Relaxed surfaces of LaSi (I41/amd)

Miller indices refer to the conventional cell with roughly a = 4.2 Å, c = 22.7 Å. A slab's termination, or an adsorbate's site, needn't be the most stable one. Unless it was free, the lattice is the bulk crystal's, which may come from another functional.

A (001) slab (4 La and 4 Si atoms), relaxed in r2SCAN:
8
Lattice="4.2536 0 0 0 4.2536 0 0 0 24.6294" pbc="T T F"
La 2.127 3.19 7.864
Si 0 1.063 8.737
Si 2.127 1.063 10.146
La 0 3.19 11.079
La 2.127 1.063 13.551
Si 0 3.19 14.484
Si 0 1.063 15.892
La 2.127 3.19 16.765

A (001) slab with H added as an adsorbate (1 H, 8 La and 8 Si atoms), relaxed in r2SCAN with the first 8 atoms held:
17
Lattice="4.2536 4.2536 0 -4.2536 4.2536 0 0 0 24.6294" pbc="T T F"
La -2.127 3.19 6.614
La 2.127 3.19 6.614
Si 0 1.063 7.487
Si 0 5.317 7.487
Si -2.127 5.317 8.896
Si 2.127 5.317 8.896
La 0 3.19 9.829
La 0 7.444 9.829
La -2.219 5.349 12.321
La 2.219 5.349 12.321
Si 0 7.297 13.063
Si 0 3.333 13.21
Si 0 5.376 14.552
Si 0 1.619 14.874
La -2.351 3.445 15.581
La 2.351 3.445 15.581
H 0 7.613 16.964

A (001) slab with H added as an adsorbate (1 H, 8 La and 8 Si atoms), relaxed in r2SCAN with the first 8 atoms held:
17
Lattice="4.2536 4.2536 0 -4.2536 4.2536 0 0 0 24.6294" pbc="T T F"
La -2.127 3.19 6.614
La 2.127 3.19 6.614
Si 0 1.063 7.487
Si 0 5.317 7.487
Si -2.127 5.317 8.896
Si 2.127 5.317 8.896
La 0 3.19 9.829
La 0 7.444 9.829
La -2.087 5.247 12.351
La 2.087 5.247 12.351
Si 0 7.483 13.022
Si 0 3.077 13.174
Si 0 0.801 14.689
Si 0 4.899 14.768
La -2.166 2.881 15.459
La 2.166 2.881 15.459
H 0 7.969 15.849

A (001) slab with H added as an adsorbate (1 H, 8 La and 8 Si atoms), relaxed in r2SCAN with the first 8 atoms held:
17
Lattice="4.2536 4.2536 0 -4.2536 4.2536 0 0 0 24.6294" pbc="T T F"
La -2.127 3.19 6.614
La 2.127 3.19 6.614
Si 0 1.063 7.487
Si 0 5.317 7.487
Si -2.127 5.317 8.896
Si 2.127 5.317 8.896
La 0 3.19 9.829
La 0 7.444 9.829
La -2.127 5.304 12.277
La 2.127 5.33 12.277
Si -0.013 3.19 13.245
Si 0.013 7.444 13.245
Si 0 1.063 14.608
Si 0 5.317 14.608
La -2.127 3.19 15.576
La 2.127 3.19 15.673
H 2.127 3.19 17.842

A (001) slab (8 La and 8 Si atoms), relaxed in r2SCAN with the first 8 atoms held:
16
Lattice="4.2536 4.2536 0 -4.2536 4.2536 0 0 0 24.6294" pbc="T T F"
La -2.127 3.19 6.614
La 2.127 3.19 6.614
Si 0 1.063 7.487
Si 0 5.317 7.487
Si -2.127 5.317 8.896
Si 2.127 5.317 8.896
La 0 3.19 9.829
La 0 7.444 9.829
La -2.149 5.332 12.313
La 2.149 5.332 12.313
Si 0 7.405 13.146
Si 0 3.236 13.188
Si 0 1.336 14.714
Si 0 5.503 14.652
La -2.15 3.382 15.482
La 2.15 3.382 15.482

A (001) slab with N added as an adsorbate (8 La, 1 N and 8 Si atoms), relaxed in r2SCAN with the first 8 atoms held:
17
Lattice="4.2536 4.2536 0 -4.2536 4.2536 0 0 0 24.6294" pbc="T T F"
La -2.127 3.19 6.614
La 2.127 3.19 6.614
Si 0 1.063 7.487
Si 0 5.317 7.487
Si -2.127 5.317 8.896
Si 2.127 5.317 8.896
La 0 3.19 9.829
La 0 7.444 9.829
La -2.197 5.317 12.209
La 2.11 5.317 12.309
Si -0.073 3.185 13.23
Si -0.072 7.449 13.231
Si 0.133 5.318 14.489
Si 0.007 1.064 14.622
La 2.211 3.001 15.596
La -2.041 3.382 15.598
N -0.677 5.319 16.027
